Relaxed structures: P63mc ZnO(10-10) on C2/c ZnSiO3(110)

4 cells of ZnO(10-10) on 2 of ZnSiO3(110), with [1-210] along [1-10]; the film is strained by +4.2% and −3.1% in the plane and −0.9% along its normal. The learned potential PET-MAD placed the film on the substrate, for up to three pairs of terminations. DFT then relaxed up to 6 Å on each side of the interface, with the rest of the substrate held and the rest of the film rigid, and the same atoms of each slab alone.

The interface (136 O, 24 Si and 88 Zn atoms), relaxed in r2SCAN+rVV10:
248
Lattice="-1.743 6.426 0 -10.5673 0 0 0 0 53.76" pbc="T T F"
O -10.232 5.266 6.636
O -4.948 5.266 6.636
O -10.155 2.439 7.139
O -4.872 2.439 7.139
Zn -9.141 0.516 7.279
Zn -3.858 0.516 7.279
Si -10.137 4.017 7.61
Si -4.854 4.017 7.61
O -7.288 6.35 8.059
O -2.005 6.35 8.059
Zn -6.276 1.723 8.309
Zn -0.992 1.723 8.309
O -11.509 3.978 8.612
O -6.226 3.978 8.612
O -8.855 4.188 8.629
O -3.572 4.188 8.629
O -8.033 1.088 8.842
O -2.749 1.088 8.842
Si -7.483 5.01 8.922
Si -2.2 5.01 8.922
O -10.013 2.017 10.341
O -4.729 2.017 10.341
Si -8.48 1.399 10.363
Si -3.196 1.399 10.363
O -7.592 5.383 10.495
O -2.309 5.383 10.495
O -7.352 2.472 10.881
O -2.068 2.472 10.881
Zn -9.195 4.825 11.333
Zn -3.911 4.825 11.333
O -8.458 0.181 11.445
O -3.175 0.181 11.445
Si -11.121 2.445 11.493
Si -5.838 2.445 11.493
O -10.752 3.924 11.998
O -5.468 3.924 11.998
Zn -11.833 5.697 12.207
Zn -6.55 5.697 12.207
O -5.782 1.278 12.625
O -0.499 1.278 12.625
O -8.216 5.031 13.123
O -2.933 5.031 13.123
Zn -7.449 0.612 13.542
Zn -2.165 0.612 13.542
O -8.53 2.385 13.751
O -3.247 2.385 13.751
O -10.858 6.125 14.212
O -5.574 6.125 14.212
Si -8.222 3.879 14.278
Si -2.938 3.879 14.278
Zn -10.09 1.469 14.395
Zn -4.807 1.469 14.395
O -6.755 3.898 14.993
O -1.471 3.898 14.993
O -6.367 0.829 15.314
O -1.083 0.829 15.314
O -9.397 4.26 15.353
O -4.113 4.26 15.353
Si -10.864 4.975 15.37
Si -5.58 4.975 15.37
Si -6.676 1.363 16.805
Si -1.392 1.363 16.805
O -8.142 2.078 16.822
O -2.859 2.078 16.822
O -11.172 5.509 16.86
O -5.889 5.509 16.86
O -10.784 2.44 17.182
O -5.501 2.44 17.182
Zn -7.449 4.87 17.78
Zn -2.165 4.87 17.78
Si -9.317 2.46 17.896
Si -4.034 2.46 17.896
O -6.681 0.214 17.963
O -1.398 0.214 17.963
O -9.009 3.953 18.424
O -3.725 3.953 18.424
Zn -10.09 5.726 18.633
Zn -4.807 5.726 18.633
O -9.323 1.307 19.051
O -4.039 1.307 19.051
O -11.757 5.06 19.549
O -6.473 5.06 19.549
Zn -5.706 0.641 19.968
Zn -0.422 0.641 19.968
O -1.505 2.417 20.146
O -6.777 2.421 20.184
Si -6.449 3.911 20.712
Si -1.163 3.895 20.691
O -9.098 6.184 20.749
O -3.802 6.162 20.736
Zn -8.341 1.533 20.802
Zn -3.047 1.519 20.797
O -10.212 3.874 21.286
O -4.95 3.879 21.345
O -4.571 0.864 21.712
O -9.939 0.977 21.668
O -7.604 4.308 21.806
O -2.313 4.281 21.786
Si -9.111 4.944 21.808
Si -3.805 4.936 21.81
Si -10.026 1.502 23.184
Si -4.627 1.288 23.265
O -0.72 2.512 23.404
O -9.485 5.285 23.357
O -4.154 5.289 23.36
O -8.602 2.239 23.457
O -5.952 2.22 23.501
O -3.372 2.306 23.52
O -10.172 0.282 24.213
O -6.418 6.414 24.243
Si -7.299 2.239 24.415
Si -2.027 2.622 24.386
Zn -8.099 5.627 24.608
Zn -3.07 6.113 24.679
Zn -5.42 4.713 24.757
Zn -10.816 5.261 24.825
O -2.003 4.127 25.05
O -7.255 3.754 25.098
O -7.22 0.922 25.364
O -1.927 1.379 25.42
O -4.992 4.307 26.645
O -10.742 5.619 26.762
O -9.865 2.536 26.867
O -4.278 1.006 27.041
Zn -6.083 0.54 27.056
Zn -1.042 1.823 27.105
Zn -6.852 3.654 27.105
Zn -1.964 4.9 27.1
Zn -8.87 1.054 27.583
Zn -4.072 2.766 27.695
Zn -4.929 6.042 27.713
Zn -9.715 4.219 27.756
O -7.942 5.12 27.753
O -2.981 6.39 27.776
O -7.108 1.95 27.927
O -2.178 3.207 27.916
O -9.408 0.925 29.566
O -4.589 2.621 29.644
O -5.45 5.782 29.627
Zn -0.69 0.261 29.671
O -10.293 4.162 29.654
Zn -7.328 5.18 29.664
Zn -6.444 1.97 29.757
Zn -1.576 3.474 29.76
O -6.578 0.19 30.549
Zn -3.612 1.13 30.509
O -1.708 1.69 30.547
Zn -9.301 2.671 30.507
Zn -4.461 4.355 30.541
Zn -10.18 5.928 30.525
O -7.473 3.437 30.556
O -2.577 4.949 30.555
Zn -5.997 0.316 32.416
O -4.126 0.963 32.424
Zn -1.149 1.923 32.416
O -9.845 2.569 32.424
Zn -6.869 3.529 32.416
O -4.997 4.176 32.424
Zn -2.021 5.136 32.416
O -10.717 5.782 32.424
O -1.268 0.16 33.306
Zn -8.858 1.118 33.313
O -6.988 1.767 33.306
Zn -4.01 2.724 33.313
O -2.14 3.373 33.306
Zn -9.729 4.331 33.313
O -7.859 4.98 33.306
Zn -4.881 5.938 33.313
Zn -0.714 0.316 35.19
O -9.41 0.963 35.198
Zn -6.433 1.923 35.19
O -4.562 2.569 35.198
Zn -1.585 3.529 35.19
O -10.281 4.176 35.198
Zn -7.305 5.136 35.19
O -5.433 5.782 35.198
O -6.552 0.16 36.08
Zn -3.574 1.118 36.087
O -1.704 1.767 36.08
Zn -9.294 2.724 36.087
O -7.423 3.373 36.08
Zn -4.446 4.331 36.087
O -2.575 4.98 36.08
Zn -10.165 5.938 36.087
Zn -5.997 0.316 37.965
O -4.126 0.963 37.973
Zn -1.149 1.923 37.965
O -9.845 2.569 37.973
Zn -6.869 3.529 37.965
O -4.997 4.176 37.973
Zn -2.021 5.136 37.965
O -10.717 5.782 37.973
O -1.268 0.16 38.854
Zn -8.858 1.118 38.862
O -6.988 1.767 38.854
Zn -4.01 2.724 38.862
O -2.14 3.373 38.854
Zn -9.729 4.331 38.862
O -7.859 4.98 38.854
Zn -4.881 5.938 38.862
Zn -0.714 0.316 40.739
O -9.41 0.963 40.747
Zn -6.433 1.923 40.739
O -4.562 2.569 40.747
Zn -1.585 3.529 40.739
O -10.281 4.176 40.747
Zn -7.305 5.136 40.739
O -5.433 5.782 40.747
O -6.552 0.16 41.629
Zn -3.574 1.118 41.636
O -1.704 1.767 41.629
Zn -9.294 2.724 41.636
O -7.423 3.373 41.629
Zn -4.446 4.331 41.636
O -2.575 4.98 41.629
Zn -10.165 5.938 41.636
Zn -6.017 0.307 43.531
O -4.142 0.959 43.511
Zn -1.169 1.913 43.531
O -9.862 2.565 43.511
Zn -6.888 3.52 43.531
O -5.014 4.172 43.511
Zn -2.04 5.126 43.531
O -10.733 5.778 43.511
Zn -8.848 1.116 44.342
Zn -4 2.722 44.342
Zn -9.719 4.329 44.342
Zn -4.871 5.935 44.342
O -1.273 0.16 44.4
O -6.992 1.766 44.4
O -2.144 3.373 44.4
O -7.864 4.979 44.4
O -9.422 0.959 46.265
O -4.575 2.565 46.265
O -10.294 4.172 46.265
O -5.446 5.778 46.265
Zn -0.713 0.3 46.371
Zn -6.433 1.907 46.371
Zn -1.585 3.513 46.371
Zn -7.304 5.12 46.371
Zn -3.414 1.147 46.833
Zn -9.133 2.754 46.833
Zn -4.285 4.36 46.833
Zn -10.005 5.967 46.833
O -6.54 0.158 47.123
O -1.692 1.764 47.123
O -7.411 3.371 47.123
O -2.563 4.977 47.123

The strained slab of P63mc ZnO(10-10) alone (64 O and 64 Zn atoms), relaxed in r2SCAN+rVV10:
128
Lattice="-1.743 6.426 0 -10.5673 0 0 0 0 33.6" pbc="T T F"
O -4.114 0.971 6.704
O -9.833 2.578 6.704
O -4.986 4.185 6.704
O -10.706 5.791 6.704
Zn -5.834 0.346 6.994
Zn -0.986 1.954 6.994
Zn -6.705 3.559 6.994
Zn -1.859 5.167 6.994
Zn -8.856 1.113 7.454
Zn -4.008 2.72 7.454
Zn -9.728 4.327 7.454
Zn -4.879 5.933 7.454
O -1.275 0.16 7.562
O -6.995 1.766 7.563
O -2.147 3.372 7.562
O -7.866 4.979 7.562
O -9.411 0.963 9.425
O -4.563 2.57 9.425
O -10.283 4.177 9.425
O -5.435 5.783 9.425
Zn -0.7 0.312 9.484
Zn -6.42 1.918 9.484
Zn -1.572 3.524 9.484
Zn -7.291 5.131 9.484
O -6.559 0.156 10.315
Zn -3.588 1.109 10.295
O -1.712 1.763 10.315
Zn -9.308 2.716 10.294
O -7.431 3.369 10.315
Zn -4.46 4.323 10.294
O -2.583 4.976 10.315
Zn -10.179 5.929 10.295
Zn -5.994 0.311 12.189
O -4.122 0.958 12.197
Zn -1.146 1.918 12.189
O -9.842 2.565 12.197
Zn -6.865 3.524 12.189
O -4.994 4.171 12.197
Zn -2.017 5.131 12.189
O -10.713 5.778 12.197
O -1.265 0.155 13.079
Zn -8.854 1.113 13.086
O -6.984 1.762 13.079
Zn -4.006 2.72 13.086
O -2.136 3.368 13.079
Zn -9.726 4.326 13.086
O -7.855 4.975 13.079
Zn -4.878 5.933 13.086
Zn -0.71 0.311 14.964
O -9.406 0.958 14.972
Zn -6.43 1.918 14.964
O -4.558 2.565 14.972
Zn -1.582 3.524 14.964
O -10.277 4.171 14.972
Zn -7.301 5.131 14.964
O -5.429 5.778 14.972
O -6.548 0.155 15.853
Zn -3.571 1.113 15.861
O -1.7 1.762 15.853
Zn -9.29 2.72 15.861
O -7.42 3.368 15.853
Zn -4.442 4.326 15.861
O -2.572 4.975 15.853
Zn -10.162 5.933 15.861
Zn -5.994 0.311 17.738
O -4.122 0.958 17.746
Zn -1.146 1.918 17.738
O -9.842 2.565 17.746
Zn -6.865 3.524 17.738
O -4.994 4.171 17.746
Zn -2.017 5.131 17.738
O -10.713 5.778 17.746
O -1.265 0.155 18.628
Zn -8.854 1.113 18.635
O -6.984 1.762 18.628
Zn -4.006 2.72 18.635
O -2.136 3.368 18.628
Zn -9.726 4.326 18.635
O -7.855 4.975 18.628
Zn -4.878 5.933 18.635
Zn -0.71 0.311 20.513
O -9.406 0.958 20.521
Zn -6.43 1.918 20.513
O -4.558 2.565 20.521
Zn -1.582 3.524 20.513
O -10.277 4.171 20.521
Zn -7.301 5.131 20.513
O -5.429 5.778 20.521
O -6.548 0.155 21.402
Zn -3.571 1.113 21.41
O -1.7 1.762 21.402
Zn -9.29 2.72 21.41
O -7.42 3.368 21.402
Zn -4.442 4.326 21.41
O -2.572 4.975 21.402
Zn -10.162 5.933 21.41
Zn -6.013 0.302 23.305
O -4.139 0.954 23.285
Zn -1.165 1.908 23.305
O -9.858 2.561 23.285
Zn -6.885 3.515 23.305
O -5.01 4.167 23.285
Zn -2.037 5.121 23.305
O -10.73 5.774 23.285
Zn -8.844 1.111 24.116
Zn -3.996 2.717 24.116
Zn -9.716 4.324 24.116
Zn -4.868 5.93 24.116
O -1.269 0.155 24.174
O -6.989 1.762 24.174
O -2.141 3.368 24.174
O -7.86 4.974 24.174
O -9.419 0.954 26.038
O -4.571 2.56 26.038
O -10.29 4.167 26.038
O -5.442 5.773 26.038
Zn -0.71 0.296 26.145
Zn -6.429 1.902 26.145
Zn -1.581 3.509 26.145
Zn -7.301 5.115 26.145
Zn -3.41 1.142 26.606
Zn -9.13 2.749 26.606
Zn -4.282 4.356 26.606
Zn -10.001 5.962 26.606
O -6.536 0.153 26.896
O -1.688 1.759 26.896
O -7.407 3.366 26.896
O -2.559 4.972 26.896
